Relaxed structures from a DFT study of CH3N(CH2)CH2CHN(C)CH3 adsorbed on Al/Co-terminated CoAl(110)

They can include metastable forms and reference structures, such as a clean host or a free molecule. Learned potentials proposed many of the starting structures, and made any amorphous part.

A slab (Al32C6Co32H11N2), relaxed in rev-vdW-DF2 with the first 32 atoms held:
83
Lattice="9.8332 0 0 -3.2777 9.2708 0 0 0 25" pbc="T T F"
Al 0 0 6
Co 2.458 0 6
Al 4.917 0 6
Co 7.375 0 6
Co -0.819 2.318 6
Al 1.639 2.318 6
Co 4.097 2.318 6
Al 6.555 2.318 6
Al -1.639 4.635 6
Co 0.819 4.635 6
Al 3.278 4.635 6
Co 5.736 4.635 6
Co -2.458 6.953 6
Al 0 6.953 6
Co 2.458 6.953 6
Al 4.917 6.953 6
Co 0.819 1.159 8.007
Al 3.278 1.159 8.007
Co 5.736 1.159 8.007
Al 8.194 1.159 8.007
Al 0 3.477 8.007
Co 2.458 3.477 8.007
Al 4.917 3.477 8.007
Co 7.375 3.477 8.007
Co -0.819 5.794 8.007
Al 1.639 5.794 8.007
Co 4.097 5.794 8.007
Al 6.555 5.794 8.007
Al -1.639 8.112 8.007
Co 0.819 8.112 8.007
Al 3.278 8.112 8.007
Co 5.736 8.112 8.007
Al 4.926 0.02 10.002
Co -0.814 2.327 10.015
Al 1.643 2.324 10.042
Co 4.08 2.334 10.01
Al 6.552 2.315 10.011
Al -1.634 4.634 10.047
Co 0.8 4.634 10.043
Al 3.287 4.634 10.029
Co 5.747 4.636 9.99
Co -2.434 6.935 10.01
Al -0.004 6.938 9.995
Co 2.449 6.967 9.998
Al 4.919 6.955 9.999
Co -0.803 9.256 9.994
Co 4.088 9.269 9.991
Al 6.544 9.264 9.995
Co 0.811 1.105 11.902
Co 5.728 1.162 11.945
Co 7.351 3.448 11.935
Co 4.146 5.833 11.925
Co 5.727 8.09 11.933
Al 1.728 5.752 12.031
Co 0.802 8.053 11.972
Al 3.274 1.137 12.086
Al 8.173 1.121 12.101
Co 2.483 3.483 12.058
Al 4.924 3.489 12.124
Al 6.558 5.798 12.103
Al -1.696 8.138 12.071
Al 3.282 8.112 12.144
Al -0.012 3.425 12.195
Co -0.782 5.809 12.199
C 0.147 7.103 13.302
C 1.784 3.996 13.935
N 0.406 3.413 14.197
H 1.179 1.451 14.254
H 1.777 5.033 14.321
C -0.982 5.541 14.262
N -0.106 6.682 14.534
H 2.53 3.471 14.554
H -2.006 5.793 14.591
H -0.464 1.628 14.933
C 0.524 2.104 14.86
C -0.552 4.256 14.947
H 8.379 3.635 15.073
H 0.773 8.232 15.591
C 0.066 7.412 15.776
H 0.959 2.224 15.87
H -0.136 4.464 15.957
H -0.898 7.83 16.118
H 0.465 6.753 16.562

A slab (Al32C6Co32H11N2), relaxed in rev-vdW-DF2 with the first 32 atoms held:
83
Lattice="9.8332 0 0 -3.2777 9.2708 0 0 0 25" pbc="T T F"
Al 0 0 6
Co 2.458 0 6
Al 4.917 0 6
Co 7.375 0 6
Co -0.819 2.318 6
Al 1.639 2.318 6
Co 4.097 2.318 6
Al 6.555 2.318 6
Al -1.639 4.635 6
Co 0.819 4.635 6
Al 3.278 4.635 6
Co 5.736 4.635 6
Co -2.458 6.953 6
Al 0 6.953 6
Co 2.458 6.953 6
Al 4.917 6.953 6
Co 0.819 1.159 8.007
Al 3.278 1.159 8.007
Co 5.736 1.159 8.007
Al 8.194 1.159 8.007
Al 0 3.477 8.007
Co 2.458 3.477 8.007
Al 4.917 3.477 8.007
Co 7.375 3.477 8.007
Co -0.819 5.794 8.007
Al 1.639 5.794 8.007
Co 4.097 5.794 8.007
Al 6.555 5.794 8.007
Al -1.639 8.112 8.007
Co 0.819 8.112 8.007
Al 3.278 8.112 8.007
Co 5.736 8.112 8.007
Co 2.442 0.013 10.009
Co 7.401 0.009 10.022
Co -0.805 2.298 10.042
Al 1.628 2.309 10.007
Co 4.082 2.329 9.986
Al 6.558 2.321 10.001
Al -1.64 4.643 10.011
Co 0.837 4.626 10.006
Al 3.288 4.643 9.991
Co 5.734 4.637 9.992
Al -0.004 6.947 10.008
Co 2.458 6.939 9.985
Al 4.916 6.953 10.029
Co 7.35 6.973 10.005
Al 1.644 9.26 9.99
Al 9.83 0.005 10.098
Co 5.756 1.145 11.884
Co 7.37 3.465 11.927
Co 4.084 5.747 11.929
Co -0.823 5.813 11.937
Co 0.824 8.087 11.93
Al 3.381 1.107 12.05
Co 2.441 3.445 11.972
Al 3.256 8.091 12.027
Al 4.926 3.44 12.112
Al -0.06 3.536 12.099
Al 1.62 5.782 12.145
Al 6.568 5.758 12.117
Co 5.713 8.042 12.075
Al -1.616 8.103 12.085
Co 0.882 1.216 12.223
Al 8.175 1.166 12.297
C 1.92 2.45 13.321
C 5.115 8.343 13.988
N 8.18 0.54 14.282
C 0.826 0.875 14.269
H 4.239 7.798 14.378
H 6.086 0.406 14.529
N 1.76 1.963 14.54
H 5.973 7.971 14.574
H -2.001 9.184 14.57
C 9.338 1.139 14.968
H -0.671 2.23 15.002
C 6.96 0.792 15.074
H 6.832 1.878 15.199
H 3.015 3.237 15.581
C 2.328 2.408 15.796
H 9.359 0.76 16.013
H 7.036 0.299 16.061
H 2.881 1.584 16.275
H 1.542 2.758 16.486

A slab (Al32C6Co32H11N2), relaxed in rev-vdW-DF2 with the first 32 atoms held:
83
Lattice="9.8332 0 0 -3.2777 9.2708 0 0 0 25" pbc="T T F"
Al 0 0 6
Co 2.458 0 6
Al 4.917 0 6
Co 7.375 0 6
Co -0.819 2.318 6
Al 1.639 2.318 6
Co 4.097 2.318 6
Al 6.555 2.318 6
Al -1.639 4.635 6
Co 0.819 4.635 6
Al 3.278 4.635 6
Co 5.736 4.635 6
Co -2.458 6.953 6
Al 0 6.953 6
Co 2.458 6.953 6
Al 4.917 6.953 6
Co 0.819 1.159 8.007
Al 3.278 1.159 8.007
Co 5.736 1.159 8.007
Al 8.194 1.159 8.007
Al 0 3.477 8.007
Co 2.458 3.477 8.007
Al 4.917 3.477 8.007
Co 7.375 3.477 8.007
Co -0.819 5.794 8.007
Al 1.639 5.794 8.007
Co 4.097 5.794 8.007
Al 6.555 5.794 8.007
Al -1.639 8.112 8.007
Co 0.819 8.112 8.007
Al 3.278 8.112 8.007
Co 5.736 8.112 8.007
Al 0.004 0 10.01
Co 2.454 0.014 9.989
Co 7.388 0.015 10.025
Al 1.641 2.307 10.042
Co 4.097 2.318 9.998
Co 8.99 2.311 10.039
Co 0.806 4.646 10.002
Al 3.276 4.629 9.999
Co 5.756 4.626 10.021
Al 8.188 4.618 10.001
Co -2.453 6.945 9.998
Co 2.462 6.945 9.986
Al 0.024 6.966 9.999
Al 4.914 6.961 10.034
Al 1.636 9.267 9.985
Al 6.546 2.327 10.056
Co 5.646 1.105 11.92
Co 4.062 5.739 11.94
Co 0.861 8.145 11.933
Al 0.103 3.411 12.031
Co 2.496 3.512 11.952
Co -0.839 5.734 11.966
Al -1.537 8.056 12.019
Co 5.839 8.159 12.014
Co 0.727 1.012 12.059
Al 4.924 3.458 12.123
Al 6.473 5.85 12.062
Al 3.298 8.062 12.053
Al 3.213 1.17 12.151
Al 8.062 1.188 12.163
Co 7.432 3.551 12.242
Al 1.621 5.801 12.152
C -1.631 4.952 13.331
C 9.624 0.186 13.688
H 6.043 8.321 13.727
N 8.373 0.893 14.166
C 7.512 3.205 14.306
H -0.254 2.586 14.447
H 0.568 0.198 14.477
N 7.96 4.571 14.577
H 4.041 8.374 14.581
H 6.519 3.005 14.741
C 8.586 2.222 14.767
C 7.523 0.075 15.05
H 6.563 0.585 15.217
H -1.105 6.193 15.61
C -1.347 5.139 15.804
H 8.616 2.12 15.872
H 4.757 9.177 16.016
H -0.427 4.623 16.13
H 7.733 5.071 16.603

A slab (Al32C6Co32H11N2), relaxed in rev-vdW-DF2 with the first 32 atoms held:
83
Lattice="9.8332 0 0 -3.2777 9.2708 0 0 0 25" pbc="T T F"
Al 0 0 6
Co 2.458 0 6
Al 4.917 0 6
Co 7.375 0 6
Co -0.819 2.318 6
Al 1.639 2.318 6
Co 4.097 2.318 6
Al 6.555 2.318 6
Al -1.639 4.635 6
Co 0.819 4.635 6
Al 3.278 4.635 6
Co 5.736 4.635 6
Co -2.458 6.953 6
Al 0 6.953 6
Co 2.458 6.953 6
Al 4.917 6.953 6
Co 0.819 1.159 8.007
Al 3.278 1.159 8.007
Co 5.736 1.159 8.007
Al 8.194 1.159 8.007
Al 0 3.477 8.007
Co 2.458 3.477 8.007
Al 4.917 3.477 8.007
Co 7.375 3.477 8.007
Co -0.819 5.794 8.007
Al 1.639 5.794 8.007
Co 4.097 5.794 8.007
Al 6.555 5.794 8.007
Al -1.639 8.112 8.007
Co 0.819 8.112 8.007
Al 3.278 8.112 8.007
Co 5.736 8.112 8.007
Co 7.358 0.021 10.01
Al 1.63 2.318 9.999
Co 4.114 2.306 10.004
Al 6.547 2.312 10.006
Co 8.993 2.326 10
Al -1.635 4.64 9.997
Co 0.809 4.633 9.981
Al 3.274 4.639 10.002
Co 5.755 4.628 10.001
Co -2.45 6.946 9.998
Co 2.433 6.98 10.018
Al 4.924 6.953 10.005
Co -0.787 9.249 10.022
Al -3.275 9.266 10.008
Al 0.002 6.953 10.061
Al 1.638 9.268 10.075
Co 0.835 1.16 11.915
Co 2.437 3.464 11.93
Co -0.843 5.727 11.942
Co 4.086 5.822 11.922
Co 5.745 8.092 11.941
Al 3.248 1.209 12.047
Co 7.337 3.426 12.005
Al 1.645 5.735 12.018
Al 3.334 8.111 12.046
Al 8.272 1.108 12.099
Al -0.002 3.437 12.134
Al 4.842 3.56 12.06
Al 6.53 5.785 12.147
Al -1.67 8.111 12.069
Co 5.724 1.205 12.189
Co 0.803 8.088 12.271
C 6.713 2.416 13.318
C -0.056 8.283 14.083
C 5.281 1.083 14.194
N 1.319 7.95 14.294
H 4.312 1.543 14.47
N 6.333 2.042 14.543
H -0.735 7.508 14.465
H -0.351 9.27 14.463
H 0.868 5.911 14.624
H 2.59 6.345 14.83
H 3.232 8.68 14.76
C 2.183 9.012 14.865
C 1.556 6.678 15.004
C 6.387 2.864 15.742
H 7.247 3.541 15.651
H 5.465 3.465 15.843
H 1.954 9.068 15.953
H 1.383 6.822 16.086
H 6.506 2.232 16.634

A slab (Al32C6Co32H11N2), relaxed in rev-vdW-DF2 with the first 32 atoms held:
83
Lattice="9.8332 0 0 -3.2777 9.2708 0 0 0 25" pbc="T T F"
Al 0 0 6
Co 2.458 0 6
Al 4.917 0 6
Co 7.375 0 6
Co -0.819 2.318 6
Al 1.639 2.318 6
Co 4.097 2.318 6
Al 6.555 2.318 6
Al -1.639 4.635 6
Co 0.819 4.635 6
Al 3.278 4.635 6
Co 5.736 4.635 6
Co -2.458 6.953 6
Al 0 6.953 6
Co 2.458 6.953 6
Al 4.917 6.953 6
Co 0.819 1.159 8.007
Al 3.278 1.159 8.007
Co 5.736 1.159 8.007
Al 8.194 1.159 8.007
Al 0 3.477 8.007
Co 2.458 3.477 8.007
Al 4.917 3.477 8.007
Co 7.375 3.477 8.007
Co -0.819 5.794 8.007
Al 1.639 5.794 8.007
Co 4.097 5.794 8.007
Al 6.555 5.794 8.007
Al -1.639 8.112 8.007
Co 0.819 8.112 8.007
Al 3.278 8.112 8.007
Co 5.736 8.112 8.007
Al 0.012 0.006 10.028
Co 2.452 0.009 9.999
Al 4.921 0.001 10.005
Co -0.812 2.304 9.989
Al 1.64 2.32 10.044
Co 4.07 2.338 10.016
Al 6.561 2.314 9.994
Co 0.844 4.621 10.005
Al 8.192 4.634 10.006
Co 5.714 4.655 10.012
Co 2.474 6.938 10.006
Al 4.91 6.943 10.007
Al -0.008 6.959 9.998
Co 7.356 6.961 10.006
Co 4.126 9.257 10.001
Al 3.271 4.629 10.069
Co 5.762 1.19 11.915
Co 7.367 3.438 11.932
Co -0.796 5.805 11.917
Co 0.8 8.099 11.931
Al 3.346 1.113 12.049
Co 0.813 1.165 11.977
Al -0.071 3.493 12.016
Al 1.609 5.828 12.049
Co 5.692 8.026 12.022
Al 8.192 1.132 12.145
Al 4.968 3.469 12.051
Al 6.645 5.73 12.103
Al -1.638 8.09 12.126
Al 3.206 8.186 12.06
Co 2.428 3.407 12.249
Co 4.085 5.813 12.189
C 5.108 6.979 13.332
C 2.432 2.27 13.953
C 3.595 5.747 14.188
H 1.534 1.705 14.254
N 2.315 3.673 14.262
H 3.336 1.805 14.385
H 2.678 6.317 14.438
H 0.232 3.5 14.618
H 4.414 3.77 14.586
N 4.735 6.585 14.56
C 3.515 4.366 14.811
H 0.902 5.11 14.942
C 1.102 4.034 15.025
H 5.748 7.999 15.699
C 4.827 7.403 15.761
H 3.962 8.088 15.835
H 3.406 4.407 15.917
H 1.238 3.754 16.084
H 4.862 6.763 16.654
